Relaxed surfaces of Ti6Ga2O (P-3m1)

Miller indices refer to the conventional cell with roughly a = 5.7 Å, c = 4.7 Å. A slab's termination, or an adsorbate's site, needn't be the most stable one. Unless it was free, the lattice is the bulk crystal's, which may come from another functional.

A (0001) slab (6 Ga, 3 O and 18 Ti atoms), relaxed in r2SCAN with the first 9 atoms held:
27
Lattice="5.7212 0 0 -2.8606 4.9547 0 0 0 27.5279" pbc="T T F"
O 0 0 12.005
Ga 0 3.303 13.144
Ti 1.463 0.845 13.235
Ti 4.258 0.845 13.235
Ti 2.861 3.266 13.235
Ti 0 1.689 15.431
Ti -1.398 4.11 15.431
Ti 1.398 4.11 15.431
Ga 2.861 1.652 15.523
O 0 0 7.555
Ti 1.43 0.826 8.525
Ti 4.291 0.826 8.525
Ti 2.861 3.303 8.525
Ga 0 3.303 8.61
Ti 0 1.67 10.77
Ga 2.861 1.652 10.816
Ti -1.414 4.12 10.77
Ti 1.414 4.12 10.77
O 0 0 16.662
Ga 0 3.303 17.797
Ti 1.45 0.837 17.906
Ti 4.271 0.837 17.906
Ti 2.861 3.28 17.906
Ti 0 1.693 20.065
Ti -1.395 4.108 20.065
Ti 1.395 4.108 20.065
Ga 2.861 1.652 20.165

A (20-21) slab (10 Ga, 5 O and 30 Ti atoms), relaxed in r2SCAN:
45
Lattice="5.7212 0 0 2.8606 10.547 0 0 0 23.8365" pbc="T T F"
Ga 2.861 0.389 7.407
O 5.721 4.118 7.365
Ti 5.721 0.206 7.46
Ti 4.298 5.607 7.478
Ti 7.144 5.607 7.478
Ti 5.721 8.069 7.661
Ti 1.401 2.66 7.801
Ti 4.32 2.66 7.801
Ga 2.861 7.937 7.771
Ga 2.861 4.352 9.526
Ti 5.721 4.369 9.595
Ti 4.247 9.726 9.557
Ti 7.195 9.726 9.557
O 5.721 8.238 9.687
Ti 2.861 1.506 9.875
Ga 5.721 1.56 9.926
Ti 4.283 6.731 9.905
Ti 7.159 6.731 9.905
Ti 1.399 3.274 11.748
Ti 4.322 3.274 11.748
Ga 2.861 8.455 11.715
Ti 5.721 8.485 11.77
O 2.861 1.782 11.918
Ti 1.399 0.29 12.088
Ti 4.322 0.29 12.088
Ti 2.861 5.626 12.066
Ga 5.721 5.656 12.122
Ga 5.721 2.005 13.91
Ti 4.298 7.38 13.931
Ti 7.144 7.38 13.931
Ti 2.861 2.059 13.961
O 2.861 5.873 14.15
Ti 2.861 9.742 14.242
Ti 1.386 4.385 14.279
Ti 4.335 4.385 14.279
Ga 5.721 9.759 14.31
Ti 1.401 0.904 16.035
Ti 4.32 0.904 16.035
Ga 5.721 6.174 16.066
Ti 2.861 6.043 16.176
Ga 2.861 3.175 16.429
Ti 5.721 3.358 16.376
Ti 4.284 8.504 16.358
Ti 7.159 8.504 16.358
O 2.861 9.993 16.472

A (10-10) slab (6 Ga, 3 O and 18 Ti atoms), relaxed in r2SCAN:
27
Lattice="4.6554 0 0 0 5.7212 0 0 0 27.9878" pbc="T T F"
Ti 3.6 2.861 7.291
Ga 3.585 0 7.423
Ti 1.303 1.429 8.189
Ti 1.303 4.292 8.189
O 0.042 2.861 8.998
Ti 3.435 1.423 9.851
Ti 3.435 4.298 9.851
Ga 1.154 0 10.648
Ti 1.182 2.861 10.765
Ti 3.462 0 12.267
Ga 3.51 2.861 12.335
Ti 1.241 1.456 13.165
Ti 1.241 4.266 13.165
O 0 0 13.994
Ti 3.414 1.456 14.823
Ti 3.414 4.266 14.823
Ti 1.194 0 15.721
Ga 1.146 2.861 15.653
Ti 3.473 2.861 17.222
Ga 3.502 0 17.339
Ti 1.22 1.423 18.136
Ti 1.22 4.298 18.136
O 4.613 2.861 18.99
Ti 3.352 1.429 19.799
Ti 3.352 4.292 19.799
Ga 1.07 0 20.565
Ti 1.055 2.861 20.697

A (10-11) slab (6 Ga, 3 O and 18 Ti atoms), relaxed in r2SCAN:
27
Lattice="5.7212 0 0 2.8606 6.7987 0 0 0 24.3502" pbc="T T F"
Ti 2.861 6.425 7.511
Ga 5.721 6.514 7.481
Ti 1.394 1.669 8.642
Ti 4.328 1.669 8.642
O 5.721 3.172 8.655
Ti 4.265 4.637 9.038
Ti 7.177 4.637 9.038
Ti 5.721 6.616 10.155
Ga 2.861 6.749 10.243
Ga 2.861 2.774 10.725
Ti 5.721 2.879 10.794
Ti 4.245 4.892 11.916
Ti 7.198 4.892 11.916
O 5.721 6.376 12.175
Ti 1.384 1.06 12.434
Ti 4.337 1.06 12.434
Ti 2.861 3.074 13.556
Ga 5.721 3.178 13.625
Ga 2.861 6.002 14.108
Ti 5.721 6.135 14.195
Ti 1.405 1.315 15.313
Ti 4.317 1.315 15.313
O 2.861 2.78 15.695
Ti 4.254 4.284 15.709
Ti 7.188 4.284 15.709
Ti 2.861 6.326 16.84
Ga 5.721 6.238 16.87

A (02-21) slab (20 Ga, 10 O and 60 Ti atoms), relaxed in r2SCAN:
90
Lattice="10.928 0 0 2.9952 11.0434 0 0 0 25.6349" pbc="T T F"
O 10.764 0.042 7.645
Ti 9.008 0.511 8.173
Ti 3.741 0.48 8.287
Ti 4.409 3.301 8.262
Ti 5.138 5.96 8.262
Ti 10.577 6.023 8.289
Ti 5.994 8.731 8.291
Ga 10.028 3.244 8.377
Ga 11.51 8.698 8.383
Ti 1.026 1.224 8.573
Ga 6.367 1.252 8.632
Ti 7.275 3.947 8.625
Ga 7.882 6.738 8.637
Ti 3.271 9.464 8.572
Ti 1.708 4.055 8.699
Ti 2.426 6.677 8.698
Ti 8.79 9.481 8.652
O 5.474 4.442 9.57
O 6.956 9.969 9.578
Ti 8.402 2.126 10.363
Ga 3.002 2.157 10.416
Ti 9.167 4.965 10.381
Ti 9.895 7.639 10.387
Ga 4.498 7.663 10.415
Ti 5.109 10.47 10.411
Ti 10.668 10.488 10.37
Ti 3.652 4.934 10.49
Ga 10.4 0.143 10.806
Ti 11.266 2.862 10.841
Ga 11.894 5.665 10.808
Ti 12.771 8.402 10.841
Ti 4.993 0.157 10.875
Ti 5.73 2.862 10.867
Ti 6.491 5.679 10.868
Ti 7.225 8.388 10.879
O 9.427 3.367 11.711
O 10.929 8.894 11.711
Ti 1.43 1.056 12.589
Ga 6.958 1.077 12.633
Ti 2.188 3.882 12.594
Ti 7.619 3.864 12.614
Ti 2.925 6.587 12.594
Ga 8.45 6.598 12.63
Ti 3.696 9.408 12.588
Ti 9.112 9.381 12.607
Ti 4.285 1.806 13.028
Ti 9.7 1.778 13.047
Ga 4.946 4.588 13.005
Ti 10.472 4.599 13.041
Ti 5.778 7.322 13.021
Ti 11.209 7.304 13.041
Ga 6.438 10.109 13.002
Ti 11.966 10.13 13.046
O 2.467 2.292 13.924
O 3.97 7.819 13.924
Ga 0.001 0 14.829
Ti 6.172 2.798 14.756
Ti 11.554 2.784 14.794
Ga 1.503 5.521 14.827
Ti 6.906 5.507 14.767
Ti 7.666 8.324 14.768
Ti 13.059 8.324 14.794
Ti 8.404 11.029 14.759
Ti 9.745 6.252 15.144
Ti 8.288 0.716 15.224
Ti 3.502 3.547 15.248
Ga 8.899 3.524 15.22
Ga 10.395 9.029 15.219
Ti 2.729 0.698 15.265
Ti 4.23 6.221 15.254
Ti 4.995 9.06 15.272
O 6.441 1.218 16.057
O 7.922 6.744 16.065
Ti 10.971 4.509 16.936
Ti 11.689 7.132 16.936
Ti 4.606 1.705 16.983
Ga 5.515 4.448 16.997
Ti 6.122 7.24 17.01
Ga 7.03 9.934 17.003
Ti 10.126 1.722 17.063
Ti 12.371 9.962 17.062
Ga 1.887 2.488 17.252
Ti 7.403 2.455 17.344
Ti 2.82 5.163 17.346
Ga 3.369 7.942 17.258
Ti 9.655 10.707 17.348
Ti 8.259 5.226 17.373
Ti 8.988 7.885 17.373
Ti 4.389 10.675 17.462
O 10.566 0.101 17.99
